Relaxed structures: amorphous Hf92Sc8 oxide

A learned potential made each cell by melting and quenching, and DFT then relaxed it at 0 K.

A cell of the glass, with its volume free (Hf31O65Sc2), relaxed in r2SCAN+rVV10:
98
Lattice="10.6133 0 0 0 10.6133 0 0 0 10.6133" pbc="T T T"
O 1.02 1.406 0.036
Hf 5.331 0.402 0.11
O 9.956 5.154 0.132
Hf 8.271 6.6 0.069
O 8.555 8.699 0.251
Hf 3.293 8.437 0.424
O 8.359 2.603 0.64
O 1.66 4.061 0.611
O 4.95 5.024 0.605
Hf 10.375 3.011 0.7
Hf 3.614 3.414 0.882
O 5.408 8.907 0.975
O 5.229 2.258 1.088
Hf 0.952 5.841 1.286
O 10.362 7.466 1.355
O 6.88 0.317 1.49
O 3.681 10.487 1.468
Hf 1.562 0.371 1.756
Hf 7.304 9 1.807
O 7.443 6.622 1.881
Sc 6.9 2.429 2.15
O 3.876 7.225 2.147
O 2.593 2.147 2.3
O 10.402 9.987 2.266
O 10.14 4.499 2.438
O 0.009 1.825 2.512
Hf 5.387 5.83 2.518
O 2.132 9.017 2.468
O 3.831 4.323 2.694
O 6.887 4.396 2.901
Hf 4.345 9.153 3.02
O 1.417 6.372 3.163
O 6.081 7.996 3.392
Hf 0.346 8.248 3.354
Hf 8.542 5.386 3.541
O 8.094 9.563 3.622
O 7.946 1.768 3.746
O 5.348 2.178 3.672
Hf 9.526 0.477 3.811
O 9.232 7.248 3.939
Hf 3.495 2.682 4.04
Sc 0.289 3.316 3.954
O 4.749 5.762 4.512
O 5.23 10.205 4.501
Hf 2.818 6.592 4.617
O 2.877 0.883 4.716
O 3.456 8.472 4.702
O 0.17 9.796 4.76
O 1.947 3.895 4.93
O 9.395 4.211 4.918
Hf 7.556 8.123 5.035
Hf 6.322 1.165 5.055
O 7.31 6.078 5.148
O 10.355 1.832 5.199
O 1.124 7.566 5.402
O 8.095 0.483 5.825
O 6.83 3.069 5.77
Hf 3.607 10.13 5.993
Hf 8.747 2.631 6.149
O 4.261 3.444 6.125
Hf 5.853 4.934 6.063
O 3.034 5.883 6.469
O 9.006 8.639 6.453
Hf 0.371 8.99 6.639
O 6.555 8.883 6.693
O 4.999 0.853 6.801
Hf 2.412 3.958 6.927
O 1.897 10.332 7.212
O 3.72 8.404 7.305
O 5.574 6.354 7.443
O 8.688 4.152 7.503
Hf 8.1 10.137 7.706
O 2.5 2.156 7.76
O 8.457 1.531 7.941
O 1.195 5.18 8
Hf 4.679 2.447 8.117
O 6.147 3.875 8.056
Hf 2.677 6.823 8.224
O 1.113 7.986 8.264
Hf 5.488 8.411 8.382
O 9.957 9.837 8.549
O 3.74 4.403 8.699
Hf 10.002 5.029 8.674
Hf 2.189 0.57 9.113
O 9.533 6.97 9.076
O 6.636 9.93 9.104
Hf 7.829 2.918 9.262
O 10.02 3.106 9.338
Hf 5.586 5.44 9.314
O 6.152 1.775 9.366
O 3.938 9.83 9.496
O 4.16 7.16 9.583
O 6.654 7.197 9.629
O 3.672 1.737 9.88
O 7.514 4.86 9.919
Hf 10.539 8.508 10.009
O 1.828 7.008 10.465
O 1.591 9.649 10.556

A cell of the glass, with its volume free (Hf30O66Sc4), relaxed in r2SCAN+rVV10:
100
Lattice="10.4988 0 0 0 10.4988 0 0 0 10.4988" pbc="T T T"
O 2.021 3.441 0.123
O 2.079 8.286 0.098
O 9.271 4.536 0.218
O 9.432 7.608 0.25
O 3.642 10.125 0.438
O 0.715 0.297 0.471
O 7.518 2.144 0.478
O 3.942 5.461 0.586
O 1.152 5.864 0.628
O 4.543 7.903 1.137
O 5.034 1.347 1.299
O 8.843 10.149 1.296
Hf 9.332 1.613 1.355
Hf 2.788 6.874 1.449
Hf 5.87 6.366 1.475
O 7.016 8.328 1.635
Sc 9.266 6.208 1.731
Hf 5.403 9.784 1.722
Hf 2.057 9.904 1.656
Hf 1.549 4.076 2.002
Hf 6.241 2.67 2.175
O 0.137 2.82 2.274
O 5.488 4.497 2.357
O 7.502 6.029 2.683
O 1.719 8.125 2.696
O 8.127 2.85 2.774
O 0.011 5.239 3.018
O 6.712 0.3 3.09
O 1.709 0.752 3.104
O 2.493 5.661 3.116
O 3.876 9.784 3.127
O 2.938 3.149 3.151
O 9.617 7.68 3.224
Hf 8.328 9.372 3.188
O 9.495 0.647 3.255
O 4.905 6.677 3.592
O 5.215 2.396 3.948
Hf 3.475 1.245 3.967
Sc 9.434 3.629 4.014
Hf 4.198 4.634 3.958
Hf 0.833 6.847 4.18
O 6.535 8.523 4.407
Hf 6.939 6.471 4.645
Hf 0.255 0.485 4.764
O 8.516 5.147 5.009
Hf 4.464 8.475 4.976
O 9.134 9.575 5.043
Sc 6.53 0.972 5.127
O 0.187 2.486 5.1
O 5.905 4.77 5.143
O 1.638 9.577 5.074
O 4.678 0.054 5.305
O 2.675 7.199 5.483
O 0.671 5.12 5.559
O 2.563 1.666 5.73
O 7.781 2.572 5.76
O 3.251 4.461 5.79
O 0.012 7.483 6.056
O 5.308 6.993 6.272
Hf 1.493 3.378 6.404
O 7.936 7.157 6.444
O 5.256 2.041 6.568
O 7.477 0.15 6.727
Hf 6.312 3.64 6.736
Hf 9.52 5.66 6.686
Hf 1.571 8.684 6.812
O 10.271 0.364 6.871
O 3.671 9.043 6.869
Hf 8.767 9.154 7.027
Hf 3.483 6.085 7.127
Hf 3.83 0.735 7.191
Sc 8.672 1.718 7.388
O 9.981 3.666 7.392
O 7.651 4.965 7.869
O 4.997 4.821 7.995
Hf 6.469 6.699 8.065
O 1.35 2.237 8.158
O 2.304 4.637 8.219
O 2.219 7.304 8.231
O 0.022 8.772 8.34
O 2.215 10.185 8.325
O 7.087 2.507 8.46
O 7.509 8.292 8.546
O 10.332 5.806 8.58
O 4.991 10.346 8.56
O 4.678 7.251 8.778
O 4.03 2.139 8.882
Hf 0.438 0.555 8.984
O 8.866 10.493 8.955
Hf 3.675 8.911 9.225
Hf 0.431 3.901 9.299
Hf 3.774 3.992 9.624
Hf 0.558 7.281 9.64
Hf 5.74 1.405 9.79
O 9.874 2.212 9.774
Hf 7.555 4.041 9.829
O 6.804 5.957 10.205
Hf 8.076 9.104 10.317
O 5.634 3.501 10.447
O 6.382 10.118 10.481

A cell of the glass, with its volume free (Hf32O67Sc2), relaxed in r2SCAN+rVV10:
101
Lattice="10.6267 0 0 0 10.6267 0 0 0 10.6267" pbc="T T T"
Hf 7.642 9.577 0.411
O 6.806 7.638 0.718
O 2.776 0.07 0.849
O 1.329 5.15 0.827
O 5.979 5.007 0.959
Hf 4.92 7.222 1.169
O 9.583 2.992 1.324
O 8.884 5.534 1.262
O 9.079 8.153 1.331
Hf 7.584 3.812 1.44
O 9.329 0.052 1.605
O 1.707 8.42 1.801
Hf 3.009 4.45 1.993
O 4.433 8.959 2.02
O 1.571 2.872 2.288
Hf 10.588 4.627 2.315
O 7.084 9.89 2.362
O 0.911 0.173 2.638
O 7.206 2.154 2.613
Hf 10.445 9.046 2.558
O 4.358 3.187 2.658
O 3.736 6.253 2.728
Hf 7.938 6.832 2.662
Hf 2.819 9.992 2.861
O 10.399 6.855 3.02
O 7.371 4.926 3.128
O 6.003 7.33 3.207
O 4.495 0.438 3.348
Hf 8.396 0.639 3.317
O 1.658 4.985 3.442
Sc 1.788 6.949 3.535
Hf 5.651 9.408 3.616
Hf 1.01 1.784 3.873
Hf 5.453 2.145 3.875
O 9.777 4.013 4.03
O 9.071 9.282 4.076
O 3.453 8.5 4.268
O 0.954 8.684 4.392
O 9.807 1.365 4.607
O 8.388 6.658 4.596
O 6.822 0.418 4.67
O 2.272 0.432 4.755
Hf 4.677 6.789 4.854
O 6.461 3.409 5.113
Hf 8.152 4.595 5.071
O 3.652 5.072 5.381
Hf 9.964 7.679 5.392
O 4.327 2.243 5.548
O 0.84 6.293 5.522
O 6.003 8.573 5.461
O 1.372 2.76 5.637
O 6.171 5.794 5.855
Hf 2.298 9.064 6.15
Hf 1.791 4.73 6.335
O 3.496 7.402 6.449
Hf 7.281 9.997 6.353
Hf 5.041 3.956 6.526
O 8.617 3.174 6.562
Hf 2.868 1.475 6.742
O 3.837 10.275 6.676
Hf 10.201 1.945 6.791
O 8.69 5.626 6.838
O 8.367 8.309 6.797
O 0.4 8.552 6.903
O 8.973 0.257 7.042
O 1.067 0.575 7.209
Hf 7.047 6.837 7.409
O 3.158 3.416 7.501
O 0.373 3.882 7.628
O 6.212 0.281 7.715
O 5.981 3.104 8.1
O 5.136 5.491 8.09
O 5.576 8.102 8.129
O 2.176 5.723 8.187
Sc 10.039 9.587 8.233
Hf 8.836 4.213 8.387
O 2.613 8.856 8.352
Hf 3.739 6.976 8.542
Hf 4.602 9.816 8.626
O 3.536 0.998 8.781
O 9.572 2.26 8.811
O 7.739 5.993 9.1
Hf 6.628 1.553 9.312
O 8.59 8.68 9.426
Hf 1.405 4.395 9.529
O 10.143 5.151 9.599
Hf 5.279 4.331 9.856
O 0.456 7.703 9.932
O 0.404 10.386 9.933
O 7.492 3.482 10.006
O 1.288 2.397 10.075
O 8.23 0.741 10.179
O 3.905 8.399 10.214
O 5.907 10.346 10.153
O 4.09 6.024 10.341
Hf 9.258 6.903 10.268
Hf 1.862 9.018 10.375
Hf 3.201 1.747 10.543
Hf 10.112 1.476 10.617
O 5.232 2.29 10.562
O 3.307 3.805 10.555

A cell of the glass, with its volume free (Hf31O65Sc2), relaxed in r2SCAN+rVV10:
98
Lattice="10.6552 0 0 0 10.6552 0 0 0 10.6552" pbc="T T T"
O 9.938 5.515 0.232
O 2.306 1.112 0.274
Hf 6.801 4.456 0.281
Sc 4.223 2.008 0.437
O 4.924 5.494 0.389
O 2.031 6.336 0.374
Hf 3.043 9.828 0.796
O 10.36 0.486 0.855
O 4.857 0.135 1.06
Hf 0.312 7.216 1.132
Hf 6.513 9.583 1.08
O 5.776 2.938 1.173
Hf 3.185 4.919 1.193
O 5.808 7.665 1.175
O 0.14 3.095 1.303
O 7.703 0.529 1.505
O 8.31 3.128 1.496
O 8.335 8.707 1.565
O 7.66 5.509 1.79
O 3.01 3.023 1.894
Hf 1.399 1.738 2.138
Hf 9.635 4.639 2.16
O 3.077 8.364 2.229
O 0.276 8.864 2.436
O 2.494 0.094 2.558
O 1.153 5.251 2.595
O 9.698 6.638 2.595
Hf 9.296 10.279 2.57
Hf 6.824 2.028 2.706
Hf 7.739 7.223 2.875
O 6.076 9.014 3.08
O 3.74 5.496 3.164
Hf 4.556 7.521 3.366
O 0.145 0.67 3.503
Hf 1.814 9.219 3.751
O 8.363 1.199 3.864
O 6.596 3.524 3.876
O 6.095 6.292 3.862
O 5.5 0.965 3.993
O 1.123 2.858 3.961
O 9.315 4.072 4.138
O 8.372 9.242 4.133
Hf 2.01 4.613 4.282
Hf 9.946 2.142 4.71
O 3.633 3.348 4.682
O 2.892 7.661 4.684
Hf 5.373 4.617 4.846
O 8.544 6.878 4.794
Hf 6.401 9.981 4.847
O 2.659 10.516 5.099
O 5.202 8.4 5.218
O 0.444 8.985 5.317
Hf 3.976 1.482 5.5
O 0.534 4.871 5.834
Hf 8.902 5.244 5.814
Hf 9.252 8.504 5.906
O 4.047 5.603 6.209
O 10.593 1.031 6.287
O 6.986 4.844 6.25
O 5.202 0.124 6.393
O 8.597 2.492 6.391
O 7.755 9.866 6.476
Hf 3.938 7.608 6.593
O 5.16 3.084 6.699
Hf 1.396 10.241 6.77
O 2.698 1.214 7.06
O 9.12 6.979 7.187
Hf 8.826 0.666 7.373
O 2.369 8.524 7.469
O 2.359 3.595 7.582
Hf 7.125 3.299 7.707
O 10.04 9.554 7.672
Hf 0.557 4.396 7.831
O 9.17 4.594 7.822
O 5.302 8.398 7.864
Hf 4.123 4.424 8.024
O 6.947 1.274 8.07
Hf 5.576 10.434 8.349
O 0.746 6.138 8.62
O 3.893 6.385 8.608
O 1.282 0.112 8.782
Hf 2.264 1.895 8.925
O 5.819 4.165 9
O 4.249 1.001 9.198
O 0.345 2.802 9.179
Hf 9.187 6.355 9.154
O 9.121 0.717 9.336
Sc 2.266 7.459 9.3
O 8.029 3.317 9.644
O 7.267 6.254 9.687
Hf 5.47 7.325 9.817
O 6.58 9.302 9.766
Hf 10.447 9.886 9.779
O 3.316 3.54 9.922
O 9.804 7.994 10.123
O 3.865 8.568 10.102
Hf 9.494 2.287 10.607
O 1.37 8.851 10.645

A cell of the glass, with its volume free (Hf30O66Sc4), relaxed in r2SCAN+rVV10:
100
Lattice="10.7381 0 0 0 10.7381 0 0 0 10.7381" pbc="T T T"
O 1.093 0.66 0.164
O 1.43 8.309 0.341
O 4.229 9.267 0.473
O 6.845 9.788 0.485
O 9.765 10.044 0.497
O 8.987 2.483 0.627
O 6.315 6.931 0.564
Sc 10.371 4.133 0.777
O 3.01 4.05 0.911
O 0.757 5.808 1.049
Hf 5.198 0.211 1.069
O 9.156 7.492 1.14
O 3.59 1.489 1.15
Hf 7.407 3.627 1.191
O 3.631 6.578 1.316
O 5.545 4.618 1.421
Hf 10.147 1.035 1.454
O 6.146 2.017 1.514
O 8.725 5.136 1.514
O 0.696 2.687 1.705
Hf 2.922 8.48 1.735
Hf 8.298 9.23 1.687
Hf 4.389 3.063 2.132
Hf 2.356 5.307 2.497
Sc 5.602 6.597 2.479
O 8.347 0.238 2.714
Hf 10.256 6.706 2.706
O 1.574 7.321 2.941
O 5.353 0.033 3.134
O 4.534 8.152 3.087
O 7.756 3.25 3.171
O 7.253 8.182 3.159
O 10.591 0.853 3.417
O 2.695 3.268 3.376
O 10.019 8.691 3.425
O 2.681 9.752 3.366
O 0.64 5.026 3.512
O 3.991 5.52 3.734
Sc 6.746 1.518 3.772
Sc 0.733 2.625 3.838
O 5.068 2.65 3.961
O 6.579 5.683 4.073
O 9.112 6.144 4.333
Hf 4.503 9.528 4.513
Hf 1.361 8.64 4.598
Hf 9.3 10.398 4.608
O 9.997 3.496 4.826
Hf 8.146 4.274 4.922
Hf 7.535 7.408 4.906
O 7.279 0.104 5.184
Hf 3.487 2.592 5.225
O 1.716 1.567 5.314
Hf 4.968 5.709 5.5
O 0.808 7.027 5.538
O 5.588 7.805 5.496
O 0.312 9.933 5.615
O 7.154 2.734 5.717
Hf 0.36 5.149 5.751
O 3.017 8.799 5.774
O 2.12 4.101 5.93
O 4.184 0.796 5.975
O 8.68 8.633 6.026
O 9.43 0.951 6.194
O 4.553 3.875 6.471
O 6.767 5.369 6.517
O 9.318 4.927 6.752
Hf 0.68 0.785 6.905
O 3.596 6.226 6.898
Hf 7.564 1.162 6.984
O 0.412 2.621 7.485
Hf 3.394 8.048 7.656
O 4.679 9.591 7.846
O 5.82 1.957 7.851
Hf 6.422 3.875 7.916
Hf 2.876 4.493 7.887
O 0.901 5.325 7.886
Hf 8.873 8.924 7.998
Hf 4.112 0.827 8.075
O 8.239 2.795 8.181
O 7.357 10.228 8.222
O 2.087 0.093 8.298
O 10.201 10.4 8.329
Hf 9.961 3.862 8.354
O 1.708 8.185 8.588
O 3.049 2.554 8.816
O 4.795 4.504 8.914
O 7.48 7.794 9.018
O 4.746 7.437 9.165
O 10.08 7.955 9.321
Hf 5.88 9.123 9.47
O 2.733 5.771 9.553
O 5.122 0.399 9.776
O 9.802 5.401 9.798
Hf 0.871 6.588 9.758
Hf 0.737 9.723 9.752
O 0.617 3.442 9.926
O 7.174 4.67 9.919
Hf 4.656 5.818 10.414
Hf 8.145 6.455 10.417
Hf 2.131 2.392 10.665

A cell of the glass, with its volume free (Hf32O67Sc2), relaxed in r2SCAN+rVV10:
101
Lattice="10.7402 0 0 0 10.7402 0 0 0 10.7402" pbc="T T T"
O 5.868 4.637 0.036
O 10.342 4.87 0.132
Hf 8.593 10.734 0.084
Hf 7.286 2.943 0.24
Hf 3.959 5.555 0.151
O 2.149 9.553 0.17
O 3.024 3.709 0.322
O 9.207 2.066 0.53
O 7.829 9.045 0.476
O 10.691 7.374 0.777
O 4.33 0.543 0.861
Hf 9.084 6.071 1.224
O 4.761 7.353 1.174
Hf 3.825 9.144 1.221
O 0.901 2.779 1.307
Hf 0.502 9.234 1.401
O 8.03 4.344 1.495
O 7.147 6.705 1.628
O 5.961 2.914 1.875
O 7.188 0.552 1.973
O 9.575 10.606 2.047
O 4.073 5.026 2.162
Hf 6.157 5.002 2.172
Hf 2.485 3.673 2.3
O 2.194 8.303 2.376
Hf 10.522 1.733 2.538
Hf 5.308 1.161 2.564
O 1.283 0.124 2.658
O 4.885 9.694 2.95
O 1.333 5.259 2.965
O 9.49 6.063 3.215
O 3.75 2.396 3.363
O 9.372 3.075 3.387
O 10.539 8.583 3.708
O 7.71 8.763 3.681
Hf 8.137 10.686 3.651
O 1.178 2.742 3.847
O 6.153 5.954 3.929
Hf 1.975 7.013 3.92
Hf 5.544 8.129 4.125
Hf 10.441 4.477 4.23
O 6.475 1.172 4.292
O 3.872 7.164 4.27
Hf 0.899 10.21 4.454
O 9.983 0.591 4.577
Hf 9.061 7.4 4.65
Hf 2.785 2.547 5.225
O 2.462 4.568 5.336
O 1.927 8.653 5.313
O 0.415 6.488 5.382
O 2.269 0.543 5.494
O 8.596 5.264 5.469
O 7.035 7.596 5.712
Hf 6.509 5.566 5.841
O 5.118 9.256 5.821
O 7.911 10.606 5.861
O 4.416 1.599 6.022
O 10.559 3.723 6.113
Hf 6.41 1.619 6.222
O 8.329 2.25 6.384
O 6.23 3.662 6.643
O 9.417 8.137 6.556
Hf 3.669 10.444 6.718
Hf 0.801 8.11 6.941
Hf 1.327 4.652 7.018
O 4.969 6.084 6.958
Hf 6.955 9.29 6.992
Hf 9.516 0.71 7.121
O 2.307 2.851 7.212
O 0.43 10.217 7.207
Hf 8.806 3.963 7.335
O 5.753 0.106 7.639
O 7.48 5.633 7.713
O 1.821 6.5 7.706
O 2.736 8.922 7.832
O 10.104 5.448 8.088
Sc 3.718 7.025 8.21
Hf 8.793 7.093 8.327
O 9.923 2.331 8.357
O 8.471 10.472 8.419
O 3.359 0.607 8.573
Hf 5.804 4.605 8.63
O 7.089 8.191 8.586
O 3.76 4.756 8.815
O 10.669 7.878 8.845
Hf 2.994 2.817 9.129
O 7.668 3.608 9.114
O 1.294 4.231 9.108
O 5.051 2.563 9.198
Sc 1.468 10.412 9.243
O 5.247 6.543 9.463
Hf 5.138 0.484 9.697
O 1.442 1.626 9.774
Hf 0.697 6.24 9.789
O 6.959 1.061 10.196
Hf 10.733 2.961 10.16
O 8.302 6.586 10.151
O 2.551 6.782 10.209
O 5.061 9.248 10.206
O 10.532 10.23 10.445
Hf 6.51 7.717 10.65
